Relaxed point defects in GaO2H (Pmn21)

Each is one defect in a periodic cell, named by the atoms that it adds and removes. Nearby atoms may have rearranged, and its site needn't be the most stable one. Unless it was free, the lattice is the bulk crystal's, which may come from another functional.

Ga in place of one O atom (Ga25H24O47, charge -1), relaxed in r2SCAN:
96
Lattice="0 0 -9.8097 0 8.6924 -4.9049 8.8739 0 -4.9049" pbc="T T T"
Ga 7.3 7.281 -17.121
Ga 8.783 8.664 -16.242
O 4.425 6.541 -15.372
O 7.334 6.357 -15.349
Ga 8.869 5.375 -14.808
H 1.482 7.808 -14.734
H 7.398 3.387 -14.563
Ga 5.871 5.459 -14.606
H 4.387 7.843 -14.534
H 7.233 7.82 -14.524
O 1.472 8.671 -14.184
O 4.427 4.287 -13.954
O 7.418 4.207 -13.921
O 7.167 8.561 -13.862
O 4.359 8.66 -13.923
O 0.005 6.229 -13.09
O 8.861 6.389 -12.971
O 2.988 6.478 -12.961
O 5.95 2.128 -12.933
O 5.861 6.411 -12.906
H 0.031 5.405 -12.455
H 8.86 5.538 -12.392
Ga 1.533 7.447 -12.308
Ga 4.439 3.115 -12.192
Ga 1.479 3.209 -12.214
Ga 7.355 3.221 -12.171
Ga 4.445 7.516 -12.169
Ga 7.331 7.48 -12.227
H 5.825 0.812 -12.059
H 2.988 5.183 -12.118
H 5.832 5.226 -12.123
O 8.863 8.682 -11.656
O 0.001 4.301 -11.537
O 8.871 4.285 -11.536
O 2.976 4.365 -11.514
O 5.858 4.378 -11.512
O 5.671 0.068 -11.401
O 1.475 2.224 -10.531
O 4.387 2.235 -10.457
O 1.473 6.452 -10.48
O 7.388 6.512 -10.548
O 4.432 6.552 -10.477
O 7.22 2.355 -10.447
Ga -0.001 1.118 -9.966
Ga 8.865 5.393 -9.921
Ga 2.932 1.196 -9.758
Ga 2.963 5.513 -9.753
Ga 5.895 5.513 -9.769
H 7.412 7.828 -9.756
Ga 5.858 1.157 -9.728
H 1.488 3.421 -9.671
H 4.406 3.465 -9.667
H 7.208 3.462 -9.684
H 1.594 7.837 -9.657
H 4.476 7.843 -9.632
O 1.48 4.26 -9.057
O 4.418 4.306 -9.06
O 7.324 4.321 -9.063
O 1.66 8.592 -8.995
O 4.501 8.658 -9.018
O 0.097 2.065 -8.097
O 2.933 2.143 -8.035
O 5.916 2.117 -8.022
O 2.981 6.432 -8.027
O 5.833 6.441 -8.05
H 0.552 1.284 -7.683
H 8.861 0.799 -7.379
Ga 1.515 7.499 -7.353
Ga 4.442 3.109 -7.291
Ga 7.397 3.206 -7.306
Ga 1.544 3.296 -7.285
Ga 4.401 7.514 -7.26
H 3.053 0.845 -7.159
H 5.929 0.836 -7.202
H 5.839 5.15 -7.196
H 3.048 5.252 -7.235
O 5.929 0.015 -6.589
O 5.878 4.332 -6.598
O 3.023 4.405 -6.618
O 3.165 0.075 -6.516
O 1.462 6.515 -5.67
O 7.403 2.22 -5.621
O 1.652 2.357 -5.562
O 4.486 2.227 -5.548
Ga 0.012 1.535 -4.884
Ga 2.95 5.532 -4.863
Ga 3.013 1.162 -4.829
Ga 5.951 1.18 -4.835
H 4.442 3.445 -4.761
H 1.659 3.461 -4.795
O 7.434 0.004 -4.327
O 1.542 4.321 -4.171
O 0.001 2.154 -3.155
O 2.961 2.126 -3.12
H 2.937 0.844 -2.317
O 2.925 0.017 -1.709

Ga in place of one O atom (Ga25H24O47, charge -3), relaxed in r2SCAN:
96
Lattice="0 0 -9.8097 0 8.6924 -4.9049 8.8739 0 -4.9049" pbc="T T T"
Ga 7.385 7.244 -17.044
O 4.42 6.541 -15.38
O 7.345 6.366 -15.329
H 1.5 7.852 -14.765
H 7.402 3.466 -14.582
Ga 5.885 5.465 -14.6
H 7.326 7.898 -14.56
H 4.404 7.849 -14.549
O 4.41 4.317 -13.982
O 7.387 4.249 -13.918
O 7.199 8.608 -13.874
O 4.379 8.668 -13.942
O 5.836 2.179 -13.036
O 0.081 6.232 -13.019
O 2.978 6.522 -12.957
O 5.88 6.438 -12.924
H 0.092 5.379 -12.363
Ga 7.446 2.943 -12.273
Ga 1.493 3.237 -12.264
Ga 7.397 7.448 -12.25
Ga 1.495 7.527 -12.251
H 7.532 1.178 -12.217
Ga 4.446 3.168 -12.204
H 8.855 5.116 -12.16
Ga 4.464 7.514 -12.189
H 5.789 0.804 -12.072
H 2.994 5.239 -12.146
H 5.898 5.172 -12.114
Ga 8.726 0.322 -11.719
O 0.037 4.339 -11.511
O 2.999 4.41 -11.549
O 5.894 4.354 -11.512
O 5.628 0.105 -11.385
O 1.533 2.268 -10.595
O 4.393 2.266 -10.475
O 1.507 6.531 -10.496
O 7.424 6.509 -10.55
O 4.478 6.559 -10.485
O 7.185 2.424 -10.38
Ga 0.047 1.24 -9.869
Ga 2.946 1.214 -9.808
H 7.188 3.293 -9.791
Ga 0.026 5.455 -9.815
Ga 5.952 5.5 -9.766
Ga 2.99 5.557 -9.776
H 7.452 7.874 -9.808
Ga 5.852 1.18 -9.727
H 1.538 3.508 -9.712
H 4.418 3.487 -9.684
H 4.507 7.844 -9.652
H 1.563 7.877 -9.686
O 1.515 0.025 -9.34
O 1.567 4.34 -9.106
O 4.444 4.325 -9.073
O 7.363 4.382 -9.012
O 1.659 8.637 -9.017
O 4.522 8.666 -9.047
O 0.204 2.313 -8.276
O 3.017 2.126 -8.071
O 0.01 6.428 -8.087
O 5.933 2.133 -8.031
O 2.996 6.46 -8.049
O 5.86 6.462 -8.038
Ga 1.571 3.171 -7.351
Ga 1.486 7.465 -7.363
Ga 4.47 3.145 -7.317
Ga 7.43 3.249 -7.35
H 3.024 5.223 -7.258
Ga 4.423 7.511 -7.271
H 3.087 0.844 -7.177
H 5.959 0.834 -7.235
H 5.849 5.188 -7.206
O 3.006 4.385 -6.657
O 0.013 8.689 -6.731
O 5.947 0.012 -6.627
O 0.015 4.304 -6.629
O 5.879 4.361 -6.61
O 3.19 0.087 -6.516
O 7.417 2.263 -5.669
O 1.466 6.506 -5.664
O 4.5 2.249 -5.59
O 1.693 2.372 -5.561
Ga 5.976 1.202 -4.899
H 1.671 3.331 -4.896
Ga 0.001 5.393 -4.928
Ga 2.932 5.541 -4.852
Ga 3.058 1.182 -4.837
Ga 0.062 1.261 -4.801
H 4.441 3.472 -4.775
O 7.453 0.058 -4.414
O 1.552 4.31 -4.19
O 0.023 2.165 -3.178
O 2.981 2.141 -3.141
H 0.007 0.82 -2.413
H 2.94 0.837 -2.35
O 2.932 0.01 -1.75

Ga in place of one O atom (Ga25H24O47, charge +2, atomic moments summing to 0.8 μB), loosely relaxed in r2SCAN:
96
Lattice="0 0 -9.8097 0 8.6924 -4.9049 8.8739 0 -4.9049" pbc="T T T"
Ga 7.394 7.455 -17.224
O 7.47 6.493 -15.435
O 4.482 6.56 -15.406
Ga 8.868 7.934 -14.979
H 7.387 3.228 -14.714
Ga 5.923 5.469 -14.663
H 1.472 7.813 -14.637
H 4.413 7.844 -14.577
H 6.698 7.814 -14.394
O 7.393 4.23 -14.001
O 4.435 4.311 -13.988
O 1.452 8.66 -14.03
O 4.386 8.665 -13.962
O 7.046 8.573 -13.884
O 5.91 2.122 -12.976
O 0.003 6.422 -13.018
O 2.964 6.469 -12.983
O 5.883 6.428 -12.949
H 8.872 1.25 -12.371
Ga 1.497 3.189 -12.277
Ga 7.302 3.239 -12.277
Ga 1.487 7.449 -12.321
Ga 4.426 3.157 -12.226
H 0.001 5.194 -12.169
H 5.846 5.247 -12.157
Ga 4.409 7.5 -12.213
Ga 7.346 7.479 -12.208
H 5.949 0.842 -12.135
H 2.955 5.202 -12.141
O 0 4.343 -11.576
O 5.962 0.017 -11.526
O 2.935 4.38 -11.528
O 5.869 4.398 -11.537
O 7.309 2.309 -10.571
O 1.462 2.25 -10.492
O 4.409 2.221 -10.517
O 1.401 6.501 -10.532
O 4.391 6.56 -10.502
O 7.404 6.559 -10.533
Ga 0 1.1 -9.878
Ga 2.974 1.171 -9.762
Ga 5.862 1.249 -9.769
H 1.488 3.227 -9.81
Ga 0.001 5.259 -9.786
Ga 2.951 5.471 -9.76
Ga 5.886 5.552 -9.788
H 4.434 3.488 -9.693
H 7.31 3.553 -9.731
H 4.459 7.845 -9.673
H 7.402 7.815 -9.733
H 2.166 7.817 -9.494
O 1.481 4.233 -9.097
O 4.439 4.313 -9.083
O 7.378 4.352 -9.103
O 4.488 8.667 -9.059
O 7.423 8.662 -9.129
O 1.83 8.575 -8.974
O 0.003 6.659 -8.253
O 2.965 2.122 -8.071
O 5.921 2.156 -8.062
O 5.915 6.472 -8.076
O 0 2.053 -8.032
O 2.994 6.429 -8.044
Ga 1.572 3.238 -7.372
Ga 7.378 3.187 -7.373
Ga 4.449 3.156 -7.324
H 0.001 5.178 -7.286
H 3.03 5.247 -7.254
Ga 1.531 7.48 -7.304
Ga 4.466 7.501 -7.307
H 2.92 0.84 -7.231
H 5.9 0.824 -7.217
H 5.921 5.201 -7.236
O 0.001 4.38 -6.697
O 2.905 0.014 -6.624
O 5.891 0.026 -6.588
O 3.005 4.398 -6.634
O 5.937 4.378 -6.624
O 1.569 2.311 -5.667
O 4.466 2.219 -5.614
O 7.412 2.25 -5.589
O 1.472 6.561 -5.627
Ga 0.005 1.568 -4.972
Ga 5.902 1.169 -4.858
Ga 3.01 1.25 -4.861
Ga 0.002 5.522 -4.906
Ga 2.987 5.549 -4.885
H 4.441 3.486 -4.788
H 1.566 3.553 -4.826
O 1.497 4.352 -4.198
O 0.001 2.163 -3.184
O 2.954 2.158 -3.155
H 0 0.847 -2.418
H 2.974 0.825 -2.308
O 0 0.044 -1.782
O 2.982 0.027 -1.678

H in place of one O atom (Ga24H25O47, charge +1), loosely relaxed in r2SCAN:
96
Lattice="0 0 -9.8097 0 8.6924 -4.9049 8.8739 0 -4.9049" pbc="T T T"
Ga 7.398 7.467 -17.154
H 8.869 8.581 -16.55
O 4.443 6.569 -15.422
O 7.405 6.566 -15.424
Ga 5.918 5.543 -14.687
Ga 8.871 5.532 -14.682
H 7.4 3.477 -14.588
H 1.484 7.819 -14.603
H 4.439 7.841 -14.602
H 7.428 7.845 -14.622
O 4.441 4.323 -13.991
O 7.408 4.302 -13.974
O 1.468 8.654 -13.992
O 4.44 8.672 -13.992
O 7.427 8.68 -14.016
O 5.922 2.135 -12.967
O 0.003 6.469 -12.98
O 2.961 6.47 -12.972
O 5.912 6.474 -12.976
H 8.873 1.262 -12.373
Ga 4.428 3.141 -12.237
Ga 1.487 3.162 -12.208
Ga 7.348 3.208 -12.207
Ga 1.482 7.466 -12.25
Ga 4.435 7.501 -12.234
Ga 7.387 7.477 -12.244
H 5.944 0.844 -12.149
H 0 5.184 -12.136
H 2.961 5.189 -12.145
H 5.893 5.21 -12.146
O 5.949 0.014 -11.546
O 0 4.371 -11.52
O 2.953 4.367 -11.529
O 5.895 4.382 -11.53
O 7.421 2.182 -10.55
O 1.473 2.207 -10.504
O 4.439 2.2 -10.523
O 1.468 6.565 -10.517
O 4.433 6.572 -10.52
O 7.394 6.558 -10.519
Ga 0.002 1.129 -9.864
Ga 2.957 1.192 -9.771
Ga 5.926 1.188 -9.784
Ga 2.961 5.545 -9.781
Ga 5.904 5.545 -9.776
Ga 8.873 5.54 -9.786
H 1.475 3.48 -9.684
H 4.436 3.5 -9.697
H 7.395 3.514 -9.681
H 1.446 7.845 -9.716
H 4.435 7.843 -9.696
H 7.389 7.822 -9.699
O 1.466 4.306 -9.071
O 4.432 4.321 -9.085
O 7.396 4.329 -9.083
O 1.448 8.679 -9.109
O 4.434 8.673 -9.087
O 7.404 8.657 -9.088
O 2.952 2.139 -8.06
O 5.93 2.133 -8.074
O 0.001 6.464 -8.06
O 2.96 6.473 -8.071
O 5.915 6.474 -8.064
O 0 2.065 -8.04
Ga 4.452 3.138 -7.33
Ga 1.527 3.208 -7.303
Ga 7.387 3.162 -7.3
H 0 5.194 -7.259
Ga 1.488 7.477 -7.336
Ga 4.435 7.499 -7.328
H 2.928 0.845 -7.244
H 5.924 0.84 -7.245
H 2.981 5.209 -7.241
H 5.914 5.19 -7.24
O 0 4.351 -6.658
O 2.923 0.016 -6.64
O 5.92 0.014 -6.639
O 2.977 4.382 -6.625
O 5.919 4.368 -6.625
O 1.454 2.184 -5.645
O 4.431 2.201 -5.616
O 7.405 2.203 -5.596
O 1.478 6.555 -5.611
Ga 2.948 1.189 -4.879
Ga 5.915 1.195 -4.872
Ga 2.969 5.544 -4.874
Ga 0 1.27 -4.778
H 1.479 3.516 -4.776
H 4.438 3.502 -4.793
O 1.478 4.331 -4.179
O 2.946 2.137 -3.167
O 0.001 2.155 -3.119
H 0 0.834 -2.348
H 2.949 0.841 -2.338
O 0 0.007 -1.748
O 2.953 0.017 -1.732

H in place of one Ga atom (Ga47H49O96, charge -2), relaxed in r2SCAN:
192
Lattice="8.8739 8.6924 0 8.8739 -8.6924 0 0 8.6924 -9.8097" pbc="T T T"
Ga 5.956 5.493 -9.768
Ga 8.829 5.515 -9.765
Ga 11.822 5.56 -9.795
Ga 5.903 9.886 -9.798
Ga 11.848 9.885 -9.791
Ga 14.873 9.866 -9.764
Ga 8.876 14.245 -9.798
Ga 5.925 14.255 -9.773
Ga 11.835 14.253 -9.771
H 10.358 3.536 -9.681
H 4.469 7.83 -9.691
H 7.392 7.841 -9.719
H 10.339 7.841 -9.709
H 13.302 7.858 -9.696
H 1.414 7.958 -9.678
H 16.369 7.989 -9.681
Ga 2.919 9.829 -9.738
H 4.417 12.197 -9.706
H 7.386 12.19 -9.721
H 10.358 12.19 -9.717
H 13.315 12.178 -9.703
O 4.428 4.314 -9.098
O 10.364 4.344 -9.078
O 13.304 4.331 -9.105
O 7.403 4.377 -9.064
O 4.472 8.658 -9.085
O 7.398 8.671 -9.109
O 10.348 8.672 -9.107
O 13.283 8.667 -9.08
O 7.392 13.001 -9.1
O 10.353 13.002 -9.098
O 1.607 8.651 -9.002
O 16.137 8.652 -8.993
O 5.903 2.154 -8.078
O 8.893 2.242 -8.076
O 11.844 2.153 -8.07
O 5.906 6.493 -8.069
O 8.888 6.509 -8.075
O 11.831 6.482 -8.077
O 5.92 10.828 -8.09
O 8.871 10.824 -8.094
O 11.821 10.825 -8.082
O 8.873 15.151 -8.089
O 14.783 6.448 -8.045
O 2.958 6.45 -8.042
H 8.872 1.297 -7.766
Ga 7.377 3.232 -7.417
Ga 1.441 7.568 -7.352
Ga 16.302 7.574 -7.357
Ga 7.399 11.855 -7.355
Ga 10.343 11.854 -7.353
Ga 4.424 3.158 -7.343
Ga 10.376 3.171 -7.306
Ga 13.327 3.156 -7.34
H 2.949 5.216 -7.257
H 11.843 5.208 -7.253
H 14.79 5.22 -7.262
Ga 4.424 7.49 -7.335
Ga 7.393 7.494 -7.344
Ga 10.356 7.509 -7.337
Ga 13.324 7.5 -7.344
H 5.92 9.537 -7.258
H 8.868 9.546 -7.255
H 11.826 9.545 -7.259
H 8.87 13.916 -7.281
H 5.894 0.861 -7.242
H 11.86 0.85 -7.226
H 5.891 5.221 -7.248
H 8.894 5.229 -7.243
O 2.951 4.366 -6.651
O 14.787 4.367 -6.656
O 8.869 13.074 -6.666
O 8.875 -0.012 -6.631
O 5.89 4.391 -6.641
O 8.893 4.41 -6.629
O 11.846 4.381 -6.642
O 2.997 8.725 -6.617
O 5.923 8.719 -6.644
O 8.871 8.723 -6.646
O 11.823 8.719 -6.65
O 14.749 8.735 -6.626
O 7.375 2.241 -5.664
O 7.37 -2.138 -5.642
O 10.37 -2.143 -5.637
O 4.419 2.222 -5.627
O 10.378 2.217 -5.623
O 13.316 2.214 -5.628
O 4.443 6.564 -5.616
O 7.393 6.558 -5.633
O 10.358 6.562 -5.629
O 13.299 6.565 -5.629
O 7.4 10.915 -5.64
O 10.343 10.913 -5.636
Ga 8.862 1.14 -5.039
Ga 8.867 -3.117 -4.921
Ga 5.914 1.209 -4.908
Ga 11.84 1.185 -4.881
Ga 2.96 5.545 -4.897
Ga 5.92 5.535 -4.886
Ga 8.873 5.521 -4.904
Ga 11.829 5.545 -4.88
Ga 14.781 5.549 -4.9
Ga 5.924 9.891 -4.898
Ga 8.869 9.889 -4.873
Ga 11.822 9.892 -4.89
H 10.373 -0.855 -4.812
H 7.365 -0.847 -4.82
H 1.468 3.505 -4.834
H 4.422 3.502 -4.802
H 7.383 3.468 -4.843
H 10.37 3.476 -4.806
H 13.314 3.504 -4.802
H 16.271 3.51 -4.827
H 4.449 7.842 -4.796
H 7.39 7.847 -4.819
H 10.355 7.848 -4.816
H 13.298 7.86 -4.794
O 4.421 -0.01 -4.188
O 7.37 -0.023 -4.21
O 10.372 -0.034 -4.2
O 13.325 -0.026 -4.186
O 1.47 4.328 -4.215
O 4.426 4.327 -4.193
O 7.38 4.3 -4.217
O 10.369 4.309 -4.202
O 13.311 4.331 -4.199
O 16.267 4.333 -4.213
O 7.389 8.675 -4.217
O 10.355 8.677 -4.215
O 5.902 -2.198 -3.187
O 8.868 -2.206 -3.194
O 11.837 -2.217 -3.172
O 2.943 2.142 -3.182
O 5.899 2.125 -3.185
O 8.871 2.1 -3.233
O 11.842 2.12 -3.174
O 14.785 2.137 -3.195
O 8.874 6.413 -3.205
O 5.921 6.478 -3.18
O 11.828 6.481 -3.174
O 8.865 10.848 -3.189
Ga 7.389 -1.191 -2.451
Ga 7.402 3.125 -2.471
Ga 10.341 3.12 -2.458
Ga 1.46 3.186 -2.5
Ga 16.256 3.176 -2.48
H 5.878 -3.481 -2.361
H 8.872 -3.482 -2.356
H 11.837 -3.498 -2.353
Ga 4.423 -1.204 -2.417
Ga 10.348 -1.198 -2.446
Ga 13.327 -1.198 -2.434
H 5.899 0.841 -2.362
H 8.874 0.85 -2.404
H 11.838 0.832 -2.35
Ga 4.425 3.132 -2.421
Ga 13.316 3.132 -2.414
H 8.873 5.153 -2.372
Ga 7.417 7.468 -2.43
Ga 10.328 7.47 -2.43
H 2.943 0.826 -2.33
H 14.803 0.831 -2.344
H 5.907 5.159 -2.342
H 11.829 5.158 -2.339
H 8.856 9.469 -2.239
O 8.875 -4.315 -1.761
O 8.872 0.029 -1.771
O 8.871 4.32 -1.766
O 14.771 4.381 -1.765
O 8.873 8.581 -1.799
O 2.949 0.008 -1.728
O 5.903 0.022 -1.747
O 11.837 0.008 -1.743
O 14.805 0.016 -1.735
O 5.901 4.334 -1.747
O 11.835 4.335 -1.742
O 2.944 4.364 -1.748
O 10.373 -6.451 -0.758
O 7.353 -6.408 -0.774
O 7.395 6.49 -0.757
O 10.358 6.496 -0.752
O 4.455 -2.149 -0.707
O 7.39 -2.117 -0.737
O 10.33 -2.141 -0.725
O 13.311 -2.141 -0.726
O 4.393 2.187 -0.711
O 7.385 2.199 -0.743
O 10.357 2.194 -0.737
O 13.333 2.188 -0.713
H 9.508 -6.831 -0.498
H 7.442 -5.625 -0.145
Ga 8.87 1.19 0.001
